Relaxed surfaces of ScSbNi (F-43m)

Miller indices refer to the conventional cell with roughly a = 6.1 Å. A slab's termination, or an adsorbate's site, needn't be the most stable one. Unless it was free, the lattice is the bulk crystal's, which may come from another functional.

A (100) slab (10 Ni, 10 Sb and 10 Sc atoms), relaxed in r2SCAN:
30
Lattice="6.0771 0 0 0 6.0771 0 0 0 30.0928" pbc="T T F"
Ni 1.519 4.558 7.812
Sb 3.082 0.043 8.906
Sb 6.034 2.995 8.906
Sc 6.063 0.014 9.021
Sc 3.053 3.024 9.021
Ni 1.519 1.519 10.515
Ni 4.558 4.558 10.515
Sb 6.073 0.004 12.02
Sc 0.006 3.045 11.989
Sb 3.042 3.035 12.02
Sc 3.033 6.071 11.989
Ni 4.558 1.519 13.525
Ni 1.519 4.558 13.526
Sc 0.001 0 15.046
Sb 3.039 0 15.046
Sc 3.038 3.039 15.046
Sb 6.076 3.039 15.046
Ni 1.519 1.519 16.567
Ni 4.558 4.558 16.567
Sc 3.033 0.006 18.104
Sc 0.006 3.032 18.104
Sb 3.042 3.042 18.073
Sb 6.073 6.073 18.073
Ni 4.558 1.519 19.578
Ni 1.519 4.558 19.578
Sc 3.053 3.053 21.072
Sc 6.063 6.063 21.072
Sb 6.034 3.082 21.187
Sb 3.082 6.034 21.187
Ni 1.519 1.519 22.28

A (100) slab (5 Ni, 5 Sb and 5 Sc atoms), relaxed in r2SCAN with the first 6 atoms held:
15
Lattice="4.2972 0 0 0 4.2972 0 0 0 28.5735" pbc="T T F"
Sc 0 0 12.008
Sb 2.149 2.149 12.008
Ni 0 2.149 13.527
Sb 0 0 15.046
Sc 2.149 2.149 15.046
Ni 2.149 0 16.566
Ni 0 2.149 7.728
Sb 0 0 8.903
Sc 2.149 2.149 9.021
Ni 2.149 0 10.516
Sc 0 0 18.098
Sb 2.149 2.149 18.071
Ni 0 2.149 19.579
Sc 2.149 2.149 21.068
Sb 0 0 21.172

A (110) slab (7 Ni, 7 Sb and 7 Sc atoms), relaxed in r2SCAN:
21
Lattice="4.2972 0 0 0 6.0771 0 0 0 27.7915" pbc="T T F"
Sb 0 3.078 7.324
Sc 0 0.045 7.537
Ni 2.149 1.571 7.642
Sc 2.149 3.017 9.573
Ni 0 4.585 9.611
Sb 2.149 6.039 9.605
Sb 0 3.019 11.743
Ni 2.149 1.49 11.754
Sc 0 6.061 11.75
Sc 2.149 3.01 13.896
Ni 0 4.537 13.896
Sb 2.149 6.047 13.896
Ni 2.149 1.49 16.037
Sb 0 3.019 16.049
Sc 0 6.061 16.041
Sc 2.149 3.017 18.218
Ni 0 4.585 18.181
Sb 2.149 6.039 18.186
Ni 2.149 1.571 20.15
Sc 0 0.045 20.255
Sb 0 3.078 20.467

A (111) slab (4 Ni, 4 Sb and 4 Sc atoms), relaxed in r2SCAN with the first 6 atoms held:
12
Lattice="4.2972 0 0 -2.1486 3.7215 0 0 0 27.1802" pbc="T T F"
Sb 2.149 1.24 10.959
Ni 0 0 11.836
Sc 0 2.481 12.713
Sb 0 0 14.467
Ni 0 2.481 15.344
Sc 2.149 1.24 16.222
Sb 0 2.481 7.595
Ni 2.149 1.24 8.323
Sc 0 0 9.182
Sb 0 2.481 17.994
Ni 2.149 1.24 18.841
Sc 0 0 19.694

A (331) slab (10 Ni, 10 Sb and 10 Sc atoms), relaxed in r2SCAN with the first 12 atoms held:
30
Lattice="4.2972 0 0 2.1486 9.3654 0 0 0 28.1447" pbc="T T F"
Sb 4.297 3.943 11.633
Ni 2.149 2.465 11.981
Sc 4.297 0.986 12.33
Sb 2.149 7.394 13.027
Ni 4.297 5.915 13.375
Sc 2.149 4.436 13.724
Sb 2.149 1.479 14.421
Ni 0 0 14.769
Sc 4.297 7.887 15.118
Sb 4.297 4.929 15.815
Ni 2.149 3.45 16.164
Sc 4.297 1.972 16.512
Sb 4.297 2.825 7.517
Ni 2.149 1.549 7.981
Sc 2.149 9.306 8.228
Sb 2.149 6.424 8.73
Ni 4.297 4.914 9.158
Sc 2.149 3.523 9.528
Sb 2.149 0.479 10.272
Ni 2.149 8.395 10.594
Sc 4.297 6.861 10.87
Sb 2.149 8.381 17.247
Ni 4.297 6.935 17.557
Sc 2.149 5.421 17.911
Sb 2.149 2.395 18.585
Ni 4.297 0.996 18.931
Sc 4.297 8.83 19.381
Ni 2.149 4.414 20.13
Sb 4.297 5.939 20.11
Sc 4.297 3.012 20.495

A (210) slab (20 Ni, 20 Sb and 20 Sc atoms), relaxed in r2SCAN:
60
Lattice="6.0771 0 0 0 13.5888 0 0 0 28.4888" pbc="T T F"
Ni 4.5 1.831 7.729
Sb 5.954 6.769 8.047
Sb 2.917 13.477 7.957
Sc 6.012 0.053 8.261
Sc 2.901 6.959 8.305
Ni 1.481 4.882 8.981
Ni 4.514 11.617 8.976
Sb 0.036 2.8 9.399
Sc 3.042 2.658 9.524
Sc 0.049 9.418 9.474
Sb 3.071 9.562 9.464
Ni 1.501 0.681 10.191
Ni 4.544 7.495 10.224
Sc 0.029 5.468 10.838
Sb 0.052 12.191 10.846
Sc 3.073 12.255 10.831
Sb 3.09 5.43 10.854
Ni 4.576 3.398 11.524
Ni 1.53 10.188 11.537
Sc 0.016 1.368 12.17
Sb 3.062 1.358 12.211
Sb 0.024 8.16 12.222
Sc 3.058 8.166 12.216
Ni 1.553 6.12 12.893
Ni 4.592 12.908 12.883
Sb 0.034 4.077 13.556
Sc 3.069 4.078 13.563
Sc 0.03 10.871 13.572
Sb 3.07 10.872 13.572
Ni 1.545 2.034 14.232
Ni 4.583 8.837 14.257
Sb 0.032 -0.001 14.917
Sc 3.069 0 14.917
Sc 0.031 6.793 14.926
Sb 3.072 6.794 14.933
Ni 4.592 4.751 15.595
Ni 1.553 11.552 15.606
Sc 0.019 2.705 16.273
Sb 3.063 2.711 16.267
Sb 0.023 9.513 16.278
Sc 3.055 9.503 16.318
Ni 4.568 0.683 16.952
Ni 1.537 7.473 16.965
Sb 0.051 5.441 17.635
Sb 3.09 12.269 17.642
Sc 3.067 5.403 17.651
Sc 0.035 12.205 17.658
Ni 1.505 3.376 18.264
Ni 4.54 10.19 18.298
Sb 0.033 1.309 19.025
Sc 3.087 1.453 19.015
Sc 0.004 8.213 18.965
Sb 3.075 8.072 19.09
Ni 4.52 5.989 19.508
Ni 1.475 12.843 19.513
Sc 5.94 3.912 20.184
Sc 2.973 10.818 20.228
Sb 2.915 4.102 20.442
Sb 5.956 10.983 20.532
Ni 1.461 9.04 20.76
